Relaxed structures: monolayer ZrSe3 on NbS2

The learned potential PET-MAD placed the sheet on the contact. DFT then relaxed the sheet and the contact's outer planes.

The sheet on a slab of the contact (Nb34S68Se48Zr16), relaxed in r2SCAN+rVV10:
166
Lattice="3.7611 10.8965 0 -15.0443 0 0 0 0 33.0152" pbc="T T F"
S -3.982 0.427 7.156
S -9.956 1.068 7.156
S -0.885 1.709 7.156
S -6.858 2.35 7.156
S -12.832 2.991 7.156
S -3.761 3.632 7.156
S -9.735 4.273 7.156
S -0.664 4.914 7.156
S -6.637 5.555 7.156
S -12.611 6.196 7.156
S -3.54 6.837 7.156
S -9.513 7.478 7.156
S -0.443 8.119 7.156
S -6.416 8.76 7.156
S 2.655 9.401 7.156
S -3.319 10.042 7.156
S -9.292 10.683 7.156
Nb -1.991 0.214 8.717
Nb -7.965 0.855 8.717
Nb -13.938 1.496 8.717
Nb -4.867 2.137 8.717
Nb -10.841 2.778 8.717
Nb -1.77 3.419 8.717
Nb -7.743 4.059 8.717
Nb 1.327 4.7 8.717
Nb -4.646 5.341 8.717
Nb -10.62 5.982 8.717
Nb -1.549 6.623 8.717
Nb -7.522 7.264 8.717
Nb 1.549 7.905 8.717
Nb -4.425 8.546 8.717
Nb -10.398 9.187 8.717
Nb -1.327 9.828 8.717
Nb -7.301 10.469 8.717
S -3.982 0.427 10.268
S -9.956 1.068 10.268
S -0.885 1.709 10.268
S -6.858 2.35 10.268
S -12.832 2.991 10.268
S -3.761 3.632 10.268
S -9.735 4.273 10.268
S -0.664 4.914 10.268
S -6.637 5.555 10.268
S -12.611 6.196 10.268
S -3.54 6.837 10.268
S -9.513 7.478 10.268
S -0.443 8.119 10.268
S -6.416 8.76 10.268
S 2.655 9.401 10.268
S -3.319 10.042 10.268
S -9.292 10.683 10.268
S -14.945 0.059 13.215
S -5.837 0.681 13.216
S -11.85 1.335 13.167
S -2.752 1.973 13.245
S -8.729 2.609 13.162
S 0.322 3.266 13.226
S -5.618 3.885 13.202
S -11.632 4.544 13.182
S -2.523 5.173 13.236
S -8.516 5.815 13.163
S 0.552 6.467 13.238
S -5.402 7.087 13.182
S -11.41 7.751 13.198
S -2.298 8.377 13.227
S -8.306 9.025 13.164
S 0.779 9.669 13.244
S -5.182 10.295 13.167
Nb -7.815 0.922 14.719
Nb -10.687 2.845 14.702
Nb -7.591 4.125 14.716
Nb -10.465 6.052 14.716
Nb -7.371 7.338 14.702
Nb -4.273 8.61 14.736
Nb -10.244 9.256 14.738
Nb -7.144 10.538 14.697
Nb -1.835 0.281 14.793
Nb -13.783 1.571 14.75
Nb -4.714 2.203 14.775
Nb -1.614 3.488 14.8
Nb 1.483 4.771 14.77
Nb -4.49 5.409 14.755
Nb -1.397 6.692 14.795
Nb 1.705 7.976 14.784
Nb -1.174 9.895 14.791
S -14.9 0.045 16.317
S -5.889 0.699 16.319
S -11.809 1.325 16.268
S -8.742 2.615 16.261
S 0.357 3.25 16.337
S -5.66 3.903 16.306
S -11.581 4.523 16.285
S -2.557 5.177 16.345
S -8.508 5.824 16.259
S 0.57 6.454 16.346
S -5.439 7.101 16.283
S -11.36 7.73 16.302
S -2.345 8.387 16.334
S -8.275 9.029 16.267
S -5.209 10.302 16.268
S -2.769 1.967 16.351
S 0.782 9.659 16.355
Se -12.305 0.005 19.637
Se -4.778 2.348 19.644
Se -1.017 2.346 19.638
Se -12.299 2.354 19.647
Se -12.309 5.466 19.642
Se -4.78 5.467 19.627
Se -8.545 7.778 19.628
Se -1.002 7.791 19.643
Se -8.528 0.008 19.663
Se -4.772 0 19.657
Se -8.53 2.357 19.681
Se -8.543 5.43 19.687
Se -1.01 5.443 19.655
Se -12.313 7.814 19.678
Se -4.766 7.816 19.662
Se 2.725 10.894 19.657
Zr -14.185 1.176 21.267
Zr -10.422 1.176 21.276
Zr -6.65 1.178 21.285
Zr -2.898 1.181 21.277
Zr -10.424 6.626 21.278
Zr -6.656 6.628 21.271
Zr -2.893 6.625 21.269
Zr 0.862 6.623 21.285
Se -10.424 3.901 22.241
Se -6.654 3.904 22.241
Se -2.898 3.903 22.236
Se 0.864 3.899 22.238
Se -10.419 9.35 22.237
Se -6.66 9.35 22.235
Se -2.893 9.349 22.24
Se 0.861 9.35 22.244
Se -12.304 1.177 23.265
Se -8.54 1.178 23.271
Se -4.774 1.179 23.276
Se -1.015 1.178 23.267
Se -12.3 6.624 23.275
Se -8.537 6.628 23.267
Se -4.775 6.626 23.264
Se -1.022 6.626 23.271
Zr -12.301 3.9 24.229
Zr -8.539 3.903 24.227
Zr -4.776 3.905 24.229
Zr -1.017 3.902 24.225
Zr -8.539 9.35 24.225
Zr -4.778 9.351 24.225
Zr -1.017 9.351 24.232
Zr 2.744 9.35 24.227
Se -10.419 2.727 25.857
Se -6.658 2.73 25.857
Se -2.897 2.729 25.858
Se 0.861 2.727 25.859
Se -10.419 5.076 25.856
Se -6.658 5.079 25.856
Se -2.895 5.078 25.857
Se 0.863 5.076 25.855
Se -10.419 8.177 25.857
Se -6.658 8.176 25.855
Se -2.9 8.177 25.859
Se 0.865 8.176 25.86
Se -10.418 10.526 25.854
Se -6.658 10.525 25.853
Se -2.899 10.526 25.857
Se 0.866 10.525 25.859
